Relaxed structures: P41212 Ti5Si4(100) on P42/mnm MgF2(110)

1 cell of Ti5Si4(100) on 4 of MgF2(110), with [010] along [1-10]; the film is strained by −0.3% and −2.9% in the plane and +1.1% along its normal. The learned potential PET-MAD placed the film on the substrate, for up to three pairs of terminations. DFT then relaxed up to 6 Å on each side of the interface, with the rest of the substrate held and the rest of the film rigid, and the same atoms of each slab alone.

The interface (96 F, 48 Mg, 32 Si and 40 Ti atoms), relaxed in r2SCAN+rVV10:
216
Lattice="0 6.4861 0 -12.1067 0 0 0 0 48" pbc="T T F"
F -9.083 0.006 7.116
F -6.056 0.006 7.116
F -3.029 0.006 7.116
F -0.003 0.006 7.116
Mg -10.595 0.001 8.266
Mg -7.568 0.001 8.266
Mg -4.542 0.001 8.266
Mg -1.515 0.001 8.266
F -10.592 2.018 8.314
F -7.565 2.018 8.314
F -4.538 2.018 8.314
F -1.512 2.018 8.314
F -10.591 4.469 8.303
F -7.565 4.469 8.303
F -4.538 4.469 8.303
F -1.511 4.469 8.303
Mg -12.105 3.244 8.521
Mg -9.078 3.244 8.521
Mg -6.052 3.244 8.521
Mg -3.025 3.244 8.521
F -9.082 6.482 9.672
F -6.055 6.482 9.672
F -3.029 6.482 9.672
F -0.002 6.482 9.672
F -9.08 3.248 10.428
F -6.053 3.248 10.428
F -3.027 3.248 10.428
F 0 3.248 10.428
Mg -9.08 0 11.645
Mg -6.053 0 11.645
Mg -3.026 0 11.645
Mg 0 0 11.645
F -10.593 1.288 11.678
F -7.566 1.288 11.678
F -4.54 1.288 11.678
F -1.513 1.288 11.678
Mg -10.593 3.245 11.725
Mg -7.567 3.245 11.725
Mg -4.54 3.245 11.725
Mg -1.513 3.245 11.725
F -10.593 5.201 11.683
F -7.566 5.201 11.683
F -4.539 5.201 11.683
F -1.513 5.201 11.683
F -9.08 3.243 12.976
F -6.053 3.243 12.976
F -3.027 3.243 12.976
F 0 3.243 12.976
F -9.08 0 13.66
F -6.053 0 13.66
F -3.027 0 13.66
F 0 0 13.66
Mg -10.593 0 14.939
Mg -7.567 0 14.939
Mg -4.54 0 14.939
Mg -1.513 0 14.939
F -10.593 1.963 14.939
F -7.567 1.963 14.939
F -4.54 1.963 14.939
F -1.513 1.963 14.939
Mg -9.08 3.243 14.939
Mg -6.053 3.243 14.939
Mg -3.027 3.243 14.939
Mg 0 3.243 14.939
F -10.593 4.523 14.939
F -7.567 4.523 14.939
F -4.54 4.523 14.939
F -1.513 4.523 14.939
F -9.08 0 16.219
F -6.053 0 16.219
F -3.027 0 16.219
F 0 0 16.219
F -9.08 3.243 16.903
F -6.053 3.243 16.903
F -3.027 3.243 16.903
F 0 3.243 16.903
Mg -9.08 0 18.182
Mg -6.053 0 18.182
Mg -3.027 0 18.182
Mg 0 0 18.182
F -10.593 1.28 18.182
F -7.567 1.28 18.182
F -4.54 1.28 18.182
F -1.513 1.28 18.182
Mg -10.593 3.243 18.182
Mg -7.567 3.243 18.182
Mg -4.54 3.243 18.182
Mg -1.513 3.243 18.182
F -10.593 5.206 18.182
F -7.567 5.206 18.182
F -4.54 5.206 18.182
F -1.513 5.206 18.182
F -9.08 3.243 19.462
F -6.053 3.243 19.462
F -3.027 3.243 19.462
F 0 3.243 19.462
F -9.08 0 20.146
F -6.053 0 20.146
F -3.027 0 20.146
F 0 0 20.146
Mg -10.606 0.002 21.405
Mg -4.516 0.001 21.412
Mg -1.516 0.008 21.444
F -10.614 1.96 21.42
F -7.578 1.969 21.443
F -4.512 1.965 21.414
F -1.5 1.963 21.439
Mg -9.106 3.244 21.442
Mg -6.044 3.238 21.401
Mg -3.004 3.237 21.447
F -10.609 4.528 21.407
F -7.567 4.515 21.45
Mg -7.582 0 21.459
Mg -12.105 3.253 21.481
F -4.508 4.521 21.45
F -1.522 4.536 21.458
F -5.987 0.017 22.67
F -9.16 6.467 22.699
F -0.003 6.469 22.733
F -3.021 0.062 22.78
F -5.959 3.198 23.346
F -9.215 3.228 23.42
F -2.953 3.202 23.459
F -12.103 3.273 23.462
F -7.577 1.278 24.272
F -7.611 5.118 24.288
Mg -7.594 3.191 24.523
Mg -4.487 3.33 24.625
F -4.511 5.282 24.621
Mg -6.151 6.409 24.594
Mg -12.084 6.482 24.669
Mg -9.05 6.468 24.689
Mg -3.003 0.041 24.796
F -10.588 1.232 24.782
F -1.49 1.278 24.786
F -1.504 5.259 24.835
Mg -10.587 3.211 24.887
Mg -1.46 3.265 24.873
F -10.58 5.215 24.893
F -4.6 1.309 25.023
F -6.068 3.373 25.812
F -8.878 3.058 26.045
F -12.084 3.217 26.029
F -3.117 3.436 26.055
Si -7.449 0.034 26.993
Ti -5.208 1.209 27.239
Ti -6.15 4.451 27.568
Si -2.676 0.913 28.042
Ti -8.284 2.183 27.961
Ti -3.487 3.312 28.184
Si -4.267 5.755 28.529
Ti -9.269 5.633 28.553
Si -10.616 1.56 28.67
Si -11.728 4.294 29.129
Si -5.822 2.494 29.188
Ti -1.891 5.385 29.428
Ti -6.616 0.077 29.471
Si -7.614 4.043 29.646
Ti -1.01 2.129 29.663
Si -8.877 1.023 30.26
Ti -3.993 1.177 30.509
Ti -5.169 4.479 30.524
Ti -11.168 6.377 30.527
Ti -10.01 3.272 30.709
Si -2.841 3.514 30.798
Si -1.51 0.248 31.466
Ti -8.092 5.508 31.55
Ti -6.961 2.206 31.626
Ti -0.563 4.313 31.721
Si -11.901 1.871 31.937
Si -5.663 6.365 31.978
Si -4.511 3.131 32.511
Si -10.409 5.175 32.59
Ti -9.628 1.111 32.788
Ti -2.122 2.22 32.881
Ti -3.197 5.43 32.879
Si -8.69 3.543 32.979
Si -7.377 0.26 33.623
Ti -11.1 3.165 33.898
Ti -0.165 6.476 33.903
Ti -5.066 1.248 33.963
Ti -6.207 4.431 33.959
Si -1.31 4.162 34.235
Si -2.647 0.885 34.88
Ti -8.163 2.192 34.942
Ti -9.248 5.46 34.972
Ti -3.575 3.32 35.083
Si -10.561 1.277 35.335
Si -4.354 5.728 35.28
Si -5.842 2.545 35.916
Si -11.718 4.547 35.884
Ti -6.603 0.103 36.14
Ti -0.932 2.231 36.219
Ti -2.026 5.416 36.286
Si -7.554 4.163 36.374
Si -8.866 0.879 37.02
Ti -3.955 1.16 37.134
Ti -10.04 3.224 37.306
Ti -11.187 6.406 37.349
Ti -5.14 4.524 37.358
Si -2.831 3.439 37.59
Si -1.546 0.35 38.215
Ti -7.069 2.286 38.17
Ti -0.563 4.358 38.407
Ti -7.949 5.468 38.414
Si -11.888 1.947 38.611
Si -5.661 0.135 38.738
Si -4.55 2.814 39.2
Si -10.329 5.119 39.375
Ti -3.2 5.271 39.372
Ti -9.623 1.095 39.517
Ti -2.087 2.319 39.761
Si -8.752 3.421 39.8
Ti -0.124 0.026 40.322
Ti -11.311 3.13 40.651
Si -1.375 4.415 40.962

The strained slab of P41212 Ti5Si4(100) alone (32 Si and 40 Ti atoms), relaxed in r2SCAN+rVV10:
72
Lattice="0 6.4861 0 -12.1067 0 0 0 0 28" pbc="T T F"
Si -7.425 6.466 6.893
Ti -5.263 1.262 7.272
Ti -6.169 4.379 7.598
Si -2.697 1.01 8.141
Ti -8.116 2.063 8.132
Ti -3.558 3.32 8.391
Si -4.273 5.792 8.548
Ti -9.241 5.678 8.556
Si -10.569 1.62 8.721
Si -11.742 4.278 9.2
Si -5.816 2.477 9.3
Ti -6.618 0.069 9.501
Ti -1.893 5.437 9.476
Ti -1.011 2.122 9.74
Si -7.612 4.06 9.694
Si -8.871 1.006 10.347
Ti -3.982 1.193 10.617
Ti -5.146 4.497 10.573
Ti -11.169 6.38 10.565
Ti -10.006 3.268 10.788
Si -2.824 3.544 10.893
Si -1.505 0.253 11.541
Ti -8.083 5.5 11.627
Ti -6.967 2.199 11.698
Ti -0.552 4.319 11.791
Si -11.893 1.871 12.009
Si -5.666 6.367 12.041
Si -4.508 3.145 12.589
Si -10.405 5.182 12.65
Ti -9.621 1.112 12.862
Ti -2.115 2.228 12.954
Ti -3.195 5.444 12.957
Si -8.686 3.547 13.051
Si -7.373 0.264 13.695
Ti -5.062 1.252 14.035
Ti -11.095 3.168 13.97
Ti -6.203 4.434 14.031
Ti -0.161 6.479 13.975
Si -1.306 4.166 14.307
Si -2.643 0.888 14.953
Ti -8.159 2.195 15.015
Ti -9.244 5.464 15.044
Ti -3.571 3.324 15.155
Si -10.557 1.281 15.407
Si -4.35 5.731 15.352
Si -5.838 2.549 15.988
Si -11.714 4.551 15.956
Ti -6.599 0.107 16.212
Ti -0.928 2.235 16.291
Si -7.55 4.167 16.446
Ti -2.022 5.419 16.358
Si -8.862 0.883 17.093
Ti -3.951 1.163 17.206
Ti -10.036 3.227 17.378
Ti -5.136 4.528 17.43
Ti -11.183 6.41 17.421
Si -2.827 3.442 17.662
Ti -7.065 2.29 18.242
Si -1.542 0.354 18.287
Ti -0.559 4.362 18.479
Ti -7.944 5.472 18.486
Si -11.884 1.95 18.683
Si -5.657 0.139 18.81
Si -4.545 2.818 19.272
Si -10.325 5.122 19.448
Ti -3.196 5.275 19.444
Ti -9.619 1.098 19.59
Ti -2.083 2.323 19.834
Si -8.748 3.425 19.872
Ti -0.12 0.029 20.394
Ti -11.307 3.134 20.723
Si -1.371 4.419 21.034

The interface (96 F, 48 Mg, 32 Si and 40 Ti atoms), relaxed in r2SCAN+rVV10:
216
Lattice="0 6.4861 0 -12.1067 0 0 0 0 46.08" pbc="T T F"
F -9.083 0.006 6.549
F -6.056 0.006 6.549
F -3.029 0.006 6.549
F -0.003 0.006 6.549
Mg -10.595 0.001 7.7
Mg -7.568 0.001 7.7
Mg -4.542 0.001 7.7
Mg -1.515 0.001 7.7
F -10.592 2.018 7.747
F -7.565 2.018 7.747
F -4.538 2.018 7.747
F -1.512 2.018 7.747
F -10.591 4.469 7.736
F -7.565 4.469 7.736
F -4.538 4.469 7.736
F -1.511 4.469 7.736
Mg -12.105 3.244 7.955
Mg -9.078 3.244 7.955
Mg -6.052 3.244 7.955
Mg -3.025 3.244 7.955
F -9.082 6.482 9.106
F -6.055 6.482 9.106
F -3.029 6.482 9.106
F -0.002 6.482 9.106
F -9.08 3.248 9.862
F -6.053 3.248 9.862
F -3.027 3.248 9.862
F 0 3.248 9.862
Mg -9.08 0 11.079
Mg -6.053 0 11.079
Mg -3.026 0 11.079
Mg 0 0 11.079
F -10.593 1.288 11.111
F -7.566 1.288 11.111
F -4.54 1.288 11.111
F -1.513 1.288 11.111
F -10.593 5.201 11.117
F -7.566 5.201 11.117
F -4.539 5.201 11.117
F -1.513 5.201 11.117
Mg -10.593 3.245 11.159
Mg -7.567 3.245 11.159
Mg -4.54 3.245 11.159
Mg -1.513 3.245 11.159
F -9.08 3.243 12.409
F -6.053 3.243 12.409
F -3.027 3.243 12.409
F 0 3.243 12.409
F -9.08 0 13.093
F -6.053 0 13.093
F -3.027 0 13.093
F 0 0 13.093
Mg -10.593 0 14.373
Mg -7.567 0 14.373
Mg -4.54 0 14.373
Mg -1.513 0 14.373
F -10.593 1.963 14.373
F -7.567 1.963 14.373
F -4.54 1.963 14.373
F -1.513 1.963 14.373
Mg -9.08 3.243 14.373
Mg -6.053 3.243 14.373
Mg -3.027 3.243 14.373
Mg 0 3.243 14.373
F -10.593 4.523 14.373
F -7.567 4.523 14.373
F -4.54 4.523 14.373
F -1.513 4.523 14.373
F -9.08 0 15.652
F -6.053 0 15.652
F -3.027 0 15.652
F 0 0 15.652
F -9.08 3.243 16.336
F -6.053 3.243 16.336
F -3.027 3.243 16.336
F 0 3.243 16.336
Mg -9.08 0 17.616
Mg -6.053 0 17.616
Mg -3.027 0 17.616
Mg 0 0 17.616
F -10.593 1.28 17.616
F -7.567 1.28 17.616
F -4.54 1.28 17.616
F -1.513 1.28 17.616
Mg -10.593 3.243 17.616
Mg -7.567 3.243 17.616
Mg -4.54 3.243 17.616
Mg -1.513 3.243 17.616
F -10.593 5.206 17.616
F -7.567 5.206 17.616
F -4.54 5.206 17.616
F -1.513 5.206 17.616
F -9.08 3.243 18.895
F -6.053 3.243 18.895
F -3.027 3.243 18.895
F 0 3.243 18.895
F -9.08 0 19.579
F -6.053 0 19.579
F -3.027 0 19.579
F 0 0 19.579
F -7.572 1.958 20.826
F -1.505 1.961 20.829
Mg -9.077 3.239 20.838
Mg -6.06 3.248 20.828
F -7.586 4.526 20.825
F -1.486 4.537 20.847
Mg -10.6 0 20.887
Mg -4.533 0.004 20.903
Mg -1.502 0.008 20.866
F -10.604 1.967 20.891
F -4.525 1.972 20.887
Mg -0.017 3.238 20.895
Mg -2.999 3.252 20.865
F -10.607 4.52 20.918
F -4.526 4.521 20.883
Mg -7.567 6.485 20.859
F -6.087 6.448 22.145
F -9.08 0.019 22.169
F -0.006 0.051 22.215
F -2.965 6.481 22.163
F -9.062 3.211 22.794
F -6.12 3.245 22.755
F -2.887 3.274 22.825
F -0.075 3.209 22.912
F -4.552 1.275 23.837
Mg -4.516 3.24 23.885
Mg -10.591 3.284 23.993
F -10.584 5.243 24.005
F -4.518 5.198 23.959
Mg -3.05 0.048 24.15
F -7.545 1.191 24.116
Mg -7.568 3.156 24.119
F -7.536 5.119 24.122
Mg -9.018 6.382 24.145
Mg -0.007 0.04 24.228
Mg -6.014 6.438 24.153
F -10.548 1.276 24.336
F -1.512 1.327 24.285
F -1.527 5.271 24.305
Mg -1.559 3.301 24.413
F -5.962 3.057 25.219
F -9.15 3.023 25.313
F -3.29 3.251 25.37
F -11.829 3.613 25.485
Ti -9.881 1.518 26.71
Si -4.258 0.304 26.864
Ti -5.189 2.664 27.034
Ti -11.093 4.713 27.225
Si -5.985 5.334 27.246
Si -0.157 0.75 27.311
Si -7.492 1.648 27.808
Si -1.314 3.587 27.983
Ti -8.365 5.807 27.956
Ti -3.599 4.694 28.134
Si -9.255 3.292 28.35
Ti -2.617 1.432 28.416
Si -10.519 0.246 28.885
Ti -6.78 3.749 29.087
Ti -5.623 0.501 29.33
Ti -0.7 5.666 29.262
Ti -11.646 2.51 29.427
Si -4.472 2.829 29.537
Ti -9.754 4.776 30.221
Si -3.146 6.018 30.184
Ti -8.641 1.484 30.296
Ti -2.211 3.6 30.466
Si -7.334 5.606 30.632
Si -1.441 1.148 30.661
Si -6.182 2.421 31.184
Si -12.048 4.45 31.298
Ti -11.261 0.39 31.461
Ti -3.78 1.507 31.582
Ti -4.852 4.715 31.573
Si -10.315 2.848 31.711
Si -9.022 6.016 32.315
Ti -0.639 2.434 32.59
Ti -1.81 5.745 32.594
Ti -6.711 0.518 32.654
Ti -7.853 3.7 32.65
Si -2.956 3.432 32.926
Si -4.293 0.154 33.572
Ti -9.809 1.461 33.634
Ti -10.894 4.73 33.664
Ti -5.22 2.59 33.775
Si -0.106 0.554 34.03
Si -5.985 5.013 33.969
Si -7.495 1.781 34.612
Si -1.245 3.812 34.587
Ti -8.258 5.843 34.811
Ti -2.567 1.501 34.92
Ti -3.662 4.696 34.974
Si -9.196 3.415 35.056
Si -10.507 0.178 35.711
Ti -5.606 0.46 35.867
Ti -11.65 2.511 36.044
Ti -6.765 3.73 35.952
Ti -0.715 5.686 36.046
Si -4.441 2.735 36.279
Si -3.17 6.124 36.888
Ti -8.654 1.519 36.973
Ti -2.202 3.637 37.108
Ti -9.666 4.75 37.078
Si -1.409 1.226 37.335
Si -7.278 5.718 37.282
Si -6.184 2.231 37.907
Si -12.011 4.41 38.082
Ti -4.887 4.63 38.068
Ti -11.252 0.391 38.247
Ti -3.737 1.568 38.448
Si -10.366 2.742 38.575
Ti -7.756 3.871 38.95
Ti -1.828 5.79 39.034
Si -8.805 6.254 39.051
Ti -6.341 0.234 39.336
Ti -0.866 2.441 39.374
Si -3.071 3.679 39.665

The strained slab of P41212 Ti5Si4(100) alone (32 Si and 40 Ti atoms), relaxed in r2SCAN+rVV10:
72
Lattice="0 6.4861 0 -12.1067 0 0 0 0 25.92" pbc="T T F"
Ti -9.83 1.353 6.548
Si -4.196 0.335 6.556
Ti -5.237 2.62 6.764
Si -5.835 5.235 6.87
Ti -10.989 4.907 7.023
Si -0.127 0.888 7.061
Si -7.458 1.686 7.48
Si -1.198 3.578 7.535
Ti -8.275 5.829 7.737
Ti -3.486 4.704 7.782
Si -9.215 3.32 7.943
Ti -2.586 1.466 8.09
Si -10.471 0.279 8.688
Ti -6.731 3.781 8.784
Ti -0.651 5.675 8.944
Ti -5.587 0.512 8.988
Ti -11.594 2.542 9.138
Si -4.431 2.847 9.208
Ti -9.686 4.762 9.908
Si -3.106 6.033 9.851
Ti -8.581 1.504 9.984
Ti -2.147 3.608 10.114
Si -1.391 1.159 10.346
Si -7.283 5.626 10.33
Si -6.129 2.439 10.878
Si -11.996 4.468 10.989
Ti -11.219 0.406 11.183
Ti -3.732 1.523 11.263
Ti -4.804 4.733 11.258
Si -10.264 2.859 11.401
Si -8.975 6.032 12.002
Ti -6.664 0.534 12.342
Ti -0.591 2.45 12.277
Ti -7.805 3.716 12.338
Ti -1.763 5.761 12.282
Si -2.909 3.448 12.614
Si -4.245 0.17 13.26
Ti -9.761 1.477 13.322
Ti -10.846 4.746 13.351
Ti -5.173 2.606 13.463
Si -0.059 0.571 13.718
Si -5.938 5.029 13.657
Si -7.448 1.797 14.3
Si -1.198 3.828 14.275
Ti -8.21 5.859 14.499
Ti -2.52 1.518 14.608
Si -9.148 3.431 14.743
Ti -3.615 4.712 14.662
Si -10.46 0.195 15.399
Ti -5.559 0.476 15.555
Ti -6.717 3.746 15.64
Ti -11.602 2.528 15.732
Ti -0.668 5.702 15.734
Si -4.393 2.752 15.967
Si -3.123 6.14 16.576
Ti -8.606 1.535 16.661
Ti -2.155 3.653 16.796
Ti -9.619 4.767 16.766
Si -1.362 1.242 17.023
Si -7.231 5.734 16.97
Si -6.136 2.247 17.595
Si -11.963 4.426 17.77
Ti -4.84 4.646 17.756
Ti -11.204 0.408 17.935
Ti -3.689 1.584 18.136
Si -10.319 2.758 18.263
Ti -7.708 3.887 18.638
Ti -1.781 5.806 18.721
Si -8.758 6.27 18.739
Ti -6.293 0.251 19.024
Ti -0.819 2.457 19.062
Si -3.024 3.695 19.353

The interface (96 F, 48 Mg, 32 Si and 40 Ti atoms), relaxed in r2SCAN+rVV10:
216
Lattice="0 6.4861 0 -12.1067 0 0 0 0 46.08" pbc="T T F"
F -9.083 0.006 6.706
F -6.056 0.006 6.706
F -3.029 0.006 6.706
F -0.003 0.006 6.706
Mg -10.595 0.001 7.857
Mg -7.568 0.001 7.857
Mg -4.542 0.001 7.857
Mg -1.515 0.001 7.857
F -10.592 2.018 7.904
F -7.565 2.018 7.904
F -4.538 2.018 7.904
F -1.512 2.018 7.904
F -10.591 4.469 7.893
F -7.565 4.469 7.893
F -4.538 4.469 7.893
F -1.511 4.469 7.893
Mg -12.105 3.244 8.111
Mg -9.078 3.244 8.111
Mg -6.052 3.244 8.111
Mg -3.025 3.244 8.111
F -9.082 6.482 9.262
F -6.055 6.482 9.262
F -3.029 6.482 9.262
F -0.002 6.482 9.262
F -9.08 3.248 10.019
F -6.053 3.248 10.019
F -3.027 3.248 10.019
F 0 3.248 10.019
Mg -9.08 0 11.235
Mg -6.053 0 11.235
Mg -3.026 0 11.235
Mg 0 0 11.235
F -10.593 1.288 11.268
F -7.566 1.288 11.268
F -4.54 1.288 11.268
F -1.513 1.288 11.268
Mg -10.593 3.245 11.316
Mg -7.567 3.245 11.316
Mg -4.54 3.245 11.316
Mg -1.513 3.245 11.316
F -10.593 5.201 11.273
F -7.566 5.201 11.273
F -4.539 5.201 11.273
F -1.513 5.201 11.273
F -9.08 3.243 12.566
F -6.053 3.243 12.566
F -3.027 3.243 12.566
F 0 3.243 12.566
F -9.08 0 13.25
F -6.053 0 13.25
F -3.027 0 13.25
F 0 0 13.25
Mg -10.593 0 14.53
Mg -7.567 0 14.53
Mg -4.54 0 14.53
Mg -1.513 0 14.53
F -10.593 1.963 14.53
F -7.567 1.963 14.53
F -4.54 1.963 14.53
F -1.513 1.963 14.53
Mg -9.08 3.243 14.53
Mg -6.053 3.243 14.53
Mg -3.027 3.243 14.53
Mg 0 3.243 14.53
F -10.593 4.523 14.53
F -7.567 4.523 14.53
F -4.54 4.523 14.53
F -1.513 4.523 14.53
F -9.08 0 15.809
F -6.053 0 15.809
F -3.027 0 15.809
F 0 0 15.809
F -9.08 3.243 16.493
F -6.053 3.243 16.493
F -3.027 3.243 16.493
F 0 3.243 16.493
Mg -9.08 0 17.773
Mg -6.053 0 17.773
Mg -3.027 0 17.773
Mg 0 0 17.773
F -10.593 1.28 17.773
F -7.567 1.28 17.773
F -4.54 1.28 17.773
F -1.513 1.28 17.773
Mg -10.593 3.243 17.773
Mg -7.567 3.243 17.773
Mg -4.54 3.243 17.773
Mg -1.513 3.243 17.773
F -10.593 5.206 17.773
F -7.567 5.206 17.773
F -4.54 5.206 17.773
F -1.513 5.206 17.773
F -9.08 3.243 19.052
F -6.053 3.243 19.052
F -3.027 3.243 19.052
F 0 3.243 19.052
F -9.08 0 19.736
F -6.053 0 19.736
F -3.027 0 19.736
F 0 0 19.736
Mg -7.562 0.014 21.008
Mg -4.537 0.001 21.021
F -10.595 1.968 20.99
F -7.554 1.981 21.01
F -4.527 1.955 20.985
Mg -9.079 3.242 21.001
Mg -6.029 3.232 21.032
Mg -3.042 3.244 21.031
Mg -12.097 3.257 20.99
F -10.568 4.532 21.003
F -4.552 4.531 21.016
F -1.533 4.511 21.018
Mg -1.512 6.478 21.047
Mg -10.61 0.008 21.068
F -1.519 1.964 21.067
F -7.542 4.528 21.088
F -9.038 0.078 22.3
F -6.048 0.103 22.324
F -3.05 6.444 22.334
F -0.035 6.411 22.332
F -12.069 3.271 22.926
F -9.058 3.228 22.972
F -5.96 3.177 23.023
F -3.105 3.213 23.016
F -10.686 1.341 23.973
Mg -1.477 3.061 24.07
Mg -7.521 3.452 24.109
F -10.564 5.205 24.115
F -1.507 1.122 24.224
F -4.632 5.175 24.234
F -7.566 5.389 24.177
Mg -9.143 0.125 24.267
Mg -6.043 0.078 24.293
Mg -10.579 3.267 24.275
Mg -3.025 6.322 24.307
F -1.512 5.052 24.351
F -4.498 1.236 24.453
F -7.534 1.439 24.524
Mg -12.071 6.42 24.465
Mg -4.511 3.219 24.561
F -2.731 2.953 25.541
F -0.034 3.314 25.511
F -8.938 3.628 25.527
F -6.279 3.423 25.601
Si -10.122 0.734 26.753
Ti -7.846 2.053 26.883
Ti -1.44 4.177 26.934
Si -3.839 5.011 27.295
Ti -8.874 5.103 27.264
Ti -2.739 0.816 27.47
Si -5.293 1.692 27.887
Ti -10.894 2.901 27.88
Ti -6.187 4.055 28.044
Si -6.976 0.027 28.169
Ti -12.023 6.358 28.253
Si -1.161 2.333 28.565
Si -8.48 3.239 28.963
Si -2.274 5.29 29.038
Ti -9.26 0.843 29.216
Ti -4.678 6.24 29.344
Ti -3.623 3.021 29.391
Si -10.253 4.85 29.423
Si -11.501 1.757 30.076
Ti -6.64 1.976 30.299
Ti -7.802 5.277 30.266
Ti -1.732 0.763 30.408
Ti -0.562 4.053 30.46
Si -5.504 4.304 30.65
Si -4.164 1.101 31.318
Ti -9.634 2.995 31.392
Ti -10.751 6.276 31.361
Ti -3.236 5.15 31.54
Si -2.462 2.723 31.744
Si -8.33 0.675 31.763
Si -7.179 3.938 32.336
Si -0.97 5.976 32.398
Ti -0.189 1.908 32.585
Ti -4.784 3.04 32.726
Ti -5.852 6.245 32.7
Si -11.363 4.35 32.791
Si -10.05 1.067 33.436
Ti -2.838 0.797 33.715
Ti -1.666 3.972 33.711
Ti -7.739 2.055 33.775
Ti -8.88 5.238 33.771
Si -3.984 4.969 34.047
Si -5.3 1.667 34.649
Ti -10.856 2.99 34.757
Ti -11.921 6.265 34.774
Ti -6.238 4.116 34.85
Si -7.017 0.045 35.065
Si -1.15 2.072 35.163
Si -8.515 3.345 35.7
Si -2.297 5.376 35.721
Ti -9.274 0.898 35.929
Ti -3.6 3.033 36.045
Ti -4.698 6.245 36.111
Si -10.228 4.958 36.172
Si -11.547 1.66 36.813
Ti -6.626 1.965 36.908
Ti -0.605 3.997 37.047
Ti -7.805 5.316 37.106
Ti -1.756 0.748 37.243
Si -5.495 4.246 37.341
Ti -9.73 3.046 37.94
Si -4.235 1.202 38.083
Ti -10.649 6.263 38.209
Ti -3.314 5.207 38.305
Si -8.331 0.914 38.509
Si -2.458 2.864 38.541
Si -7.248 3.629 38.973
Ti -5.992 6.079 39.033
Si -0.89 5.787 39.152
Ti -0.202 1.869 39.259
Ti -4.834 3.178 39.468
Si -11.345 4.18 39.489

The strained slab of P41212 Ti5Si4(100) alone (32 Si and 40 Ti atoms), relaxed in r2SCAN+rVV10:
72
Lattice="0 6.4861 0 -12.1067 0 0 0 0 25.92" pbc="T T F"
Si -10.116 0.806 6.499
Ti -7.914 2.029 6.842
Ti -1.259 4.241 6.876
Si -3.715 4.761 7.145
Ti -8.879 5.174 7.167
Ti -2.709 0.677 7.279
Si -5.297 1.768 7.652
Ti -10.76 2.916 7.769
Ti -6.176 4.106 7.968
Si -6.947 0.084 8.115
Ti -11.95 6.359 8.121
Si -1.116 2.282 8.331
Si -8.444 3.277 8.877
Si -2.204 5.272 8.92
Ti -9.241 0.864 9.092
Ti -4.596 6.236 9.108
Ti -3.566 2.99 9.234
Si -10.219 4.865 9.322
Si -11.474 1.767 9.941
Ti -6.588 1.991 10.177
Ti -7.756 5.297 10.166
Ti -1.696 0.771 10.261
Ti -0.533 4.041 10.337
Si -5.443 4.321 10.518
Si -4.139 1.095 11.146
Ti -10.714 6.293 11.244
Ti -9.602 3.002 11.28
Ti -3.19 5.155 11.409
Si -8.293 0.692 11.635
Si -2.432 2.719 11.608
Si -7.142 3.945 12.204
Si -0.933 5.983 12.267
Ti -0.152 1.915 12.453
Ti -4.747 3.047 12.594
Ti -5.815 6.252 12.568
Si -11.326 4.357 12.659
Si -10.013 1.074 13.304
Ti -2.801 0.803 13.583
Ti -7.702 2.062 13.644
Ti -1.629 3.979 13.579
Ti -8.843 5.244 13.639
Si -3.947 4.976 13.916
Si -5.262 1.674 14.517
Ti -10.819 2.997 14.625
Ti -11.884 6.272 14.642
Ti -6.201 4.123 14.719
Si -6.981 0.051 14.933
Si -1.113 2.079 15.031
Si -8.478 3.352 15.568
Si -2.26 5.383 15.59
Ti -9.237 0.905 15.797
Ti -3.563 3.04 15.914
Si -10.191 4.965 16.04
Ti -4.661 6.252 15.979
Si -11.51 1.667 16.681
Ti -6.589 1.971 16.776
Ti -0.568 4.004 16.915
Ti -7.768 5.323 16.975
Ti -1.719 0.755 17.111
Si -5.458 4.253 17.21
Ti -9.693 3.053 17.808
Si -4.198 1.208 17.951
Ti -10.612 6.27 18.077
Ti -3.277 5.213 18.173
Si -8.294 0.92 18.377
Si -2.421 2.871 18.409
Si -7.211 3.636 18.841
Ti -5.955 6.086 18.901
Si -0.853 5.794 19.02
Ti -0.165 1.876 19.127
Ti -4.798 3.185 19.336
Si -11.308 4.186 19.358
